Relaxed crystal structures

VNi8 (I4/mmm), relaxed in r2SCAN:
{"group": "I4/mmm", "cell": {"a": 7.415, "c": 3.482}, "sites": [["V", "2a", 0, 0, 0], ["Ni", "8h", 0.3348, 0.3348, 0], ["Ni", "8i", 0.3326, 0, 0]]}

VNi8 (I4/mmm), relaxed in PBEsol:
{"group": "I4/mmm", "cell": {"a": 7.375, "c": 3.476}, "sites": [["V", "2a", 0, 0, 0], ["Ni", "8h", 0.3344, 0.3344, 0], ["Ni", "8i", 0.3323, 0, 0]]}
